Relaxed structures from a DFT study of gaseous MoCl(CO)2; name: dicarbonylchloromolybdenum

They can include metastable forms and fragments. An ion may have rearranged or come apart. Learned potentials proposed many of the starting structures.

The neutral form of MoCl(CO)2 (2 C, 1 Cl, 1 Mo and 2 O atoms, quartet), relaxed in ωB97X-D3(BJ):
6
pbc="F F F"
Mo -0.315 0.251 -0.793
Cl -1.075 0.914 -2.873
C -1.039 -0.281 0.99
O -1.475 -0.582 2.002
C 1.443 -0.065 0.093
O 2.461 -0.238 0.581

The cation of MoCl(CO)2 (2 C, 1 Cl, 1 Mo and 2 O atoms, charge +1, triplet), relaxed in ωB97X-D3(BJ):
6
pbc="F F F"
Mo -0.191 1.154 -0.338
Cl -0.675 0.227 -2.263
C -1.218 -0.11 0.842
O -1.79 -0.858 1.457
C 1.48 0.108 0.059
O 2.394 -0.522 0.244

The anion of MoCl(CO)2 (2 C, 1 Cl, 1 Mo and 2 O atoms, charge -1, triplet), relaxed in ωB97X-D3(BJ):
6
pbc="F F F"
Mo -0.325 0.256 -0.868
Cl -1.132 0.902 -3.055
C -0.843 -0.252 0.897
O -1.112 -0.568 1.995
C 1.239 -0.065 0.175
O 2.172 -0.274 0.856
